Relaxed structures from a DFT study of an SnS-type monolayer of GeS; at +4% strain along the armchair axis with the other axis held

They can include metastable forms, forms that only their symmetry keeps from distorting, and reference structures, such as a clean host or a free molecule. Many lattices were held, and may come from another functional.

A free-standing sheet (2 Ge and 2 S atoms), relaxed in r2SCAN+rVV10:
4
Lattice="4.7798 0 0 0 3.5349 0 0 0 17" pbc="T T F"
S 0.217 0 7.355
Ge 2.607 1.767 7.395
Ge 0.217 0 9.605
S 2.607 1.767 9.645

A free-standing sheet (2 Ge and 2 S atoms), relaxed in r2SCAN+rVV10:
4
Lattice="4.7798 0 0 0 3.5349 0 0 0 17" pbc="T T F"
Ge 2.998 1.768 7.181
S 4.606 0 7.497
S 2.216 1.768 9.461
Ge 0.609 3.534 9.778

A free-standing sheet (2 Ge and 2 S atoms), relaxed in r2SCAN+rVV10:
4
Lattice="4.7798 0 0 0 3.5349 0 0 0 17" pbc="T T F"
Ge 1.936 1.767 7.134
S 0.308 0 7.513
S 2.517 1.767 9.487
Ge 0.888 0 9.866

A free-standing sheet (2 Ge and 2 S atoms), relaxed in r2SCAN+rVV10:
4
Lattice="4.7798 0 0 0 3.5349 0 0 0 17" pbc="T T F"
Ge 2.607 1.989 7.374
S 0.217 3.313 7.405
Ge 0.217 0.222 9.626
S 2.607 1.545 9.595

A free-standing sheet (2 Ge and 2 S atoms), relaxed in r2SCAN+rVV10 while held at one point of the path of reversal:
4
Lattice="4.7798 0 0 0 3.5349 0 0 0 17" pbc="T T F"
Ge 1.933 1.768 7.11
S 0.306 0.001 7.495
S 2.518 1.768 9.463
Ge 0.892 3.534 9.848

A free-standing sheet (2 Ge and 2 S atoms), relaxed in r2SCAN:
4
Lattice="4.8777 0 0 0 3.5353 0 0 0 17" pbc="T T F"
S 0.222 0 7.346
Ge 2.661 1.768 7.419
Ge 0.222 0 9.581
S 2.661 1.768 9.654

A free-standing sheet (2 Ge and 2 S atoms), relaxed in r2SCAN:
4
Lattice="4.8777 0 0 0 3.5353 0 0 0 17" pbc="T T F"
Ge 3.079 1.768 7.18
S 4.681 0 7.51
S 2.242 1.768 9.449
Ge 0.64 3.535 9.778

A free-standing sheet (2 Ge and 2 S atoms), relaxed in r2SCAN:
4
Lattice="4.8777 0 0 0 3.5353 0 0 0 17" pbc="T T F"
Ge 1.964 1.768 7.135
S 0.338 0 7.507
S 2.544 1.768 9.493
Ge 0.918 0 9.865

A free-standing sheet (2 Ge and 2 S atoms), relaxed in r2SCAN:
4
Lattice="4.8777 0 0 0 3.5353 0 0 0 17" pbc="T T F"
Ge 2.661 2.033 7.39
S 0.222 3.27 7.42
Ge 0.222 0.266 9.61
S 2.661 1.502 9.58

A free-standing sheet (2 Ge and 2 S atoms), relaxed in r2SCAN while held at one point of the path of reversal:
4
Lattice="4.8777 0 0 0 3.5353 0 0 0 17" pbc="T T F"
Ge 1.956 1.768 7.109
S 0.334 0 7.493
S 2.548 1.768 9.466
Ge 0.926 3.535 9.849

A free-standing sheet (2 Ge and 2 S atoms), relaxed in PBEsol:
4
Lattice="4.1926 0 0 0 3.7362 0 0 0 17" pbc="T T F"
S 0.191 0 7.323
Ge 2.287 1.868 7.353
Ge 0.191 0 9.647
S 2.287 1.868 9.677

A free-standing sheet (2 Ge and 2 S atoms), relaxed in PBEsol:
4
Lattice="4.1926 0 0 0 3.7362 0 0 0 17" pbc="T T F"
Ge 2.51 1.868 7.252
S 4.16 0 7.37
S 2.064 1.868 9.588
Ge 0.414 0 9.707

A free-standing sheet (2 Ge and 2 S atoms), relaxed in PBEsol:
4
Lattice="4.1926 0 0 0 3.7362 0 0 0 17" pbc="T T F"
Ge 1.981 1.868 7.281
S 0.259 0 7.352
S 2.219 1.868 9.648
Ge 0.497 0 9.719

A free-standing sheet (2 Ge and 2 S atoms), relaxed in PBEsol:
4
Lattice="4.1926 0 0 0 3.7362 0 0 0 17" pbc="T T F"
Ge 2.287 1.982 7.34
S 0.191 3.623 7.337
Ge 0.191 0.114 9.66
S 2.287 1.754 9.663

A free-standing sheet (2 Ge and 2 S atoms), relaxed in PBEsol while held at one point of the path of reversal:
4
Lattice="4.1926 0 0 0 3.7362 0 0 0 17" pbc="T T F"
S 0.258 0.001 7.332
Ge 1.98 1.866 7.26
S 2.219 1.87 9.626
Ge 0.497 3.735 9.699

A free-standing sheet (2 Ge and 2 S atoms), relaxed in LDA:
4
Lattice="4.1232 0 0 0 3.7149 0 0 0 17" pbc="T T F"
S 0.187 0 7.332
Ge 2.249 1.857 7.35
Ge 0.187 0 9.65
S 2.249 1.857 9.668

A free-standing sheet (2 Ge and 2 S atoms), relaxed in LDA:
4
Lattice="4.1232 0 0 0 3.7149 0 0 0 17" pbc="T T F"
Ge 2.457 1.857 7.26
S 4.102 0 7.37
S 2.04 1.858 9.588
Ge 0.397 0 9.699

A free-standing sheet (2 Ge and 2 S atoms), relaxed in LDA:
4
Lattice="4.1232 0 0 0 3.7149 0 0 0 17" pbc="T T F"
Ge 1.977 1.857 7.293
S 0.239 0 7.357
S 2.197 1.857 9.643
Ge 0.459 0 9.707

A free-standing sheet (2 Ge and 2 S atoms), relaxed in LDA:
4
Lattice="4.1232 0 0 0 3.7149 0 0 0 17" pbc="T T F"
Ge 2.249 1.967 7.338
S 0.187 3.606 7.345
Ge 0.187 0.109 9.662
S 2.249 1.748 9.655

A free-standing sheet (2 Ge and 2 S atoms), relaxed in LDA while held at one point of the path of reversal:
4
Lattice="4.1232 0 0 0 3.7149 0 0 0 17" pbc="T T F"
S 0.24 0.003 7.335
Ge 1.977 1.854 7.272
S 2.197 1.86 9.623
Ge 0.459 3.713 9.687
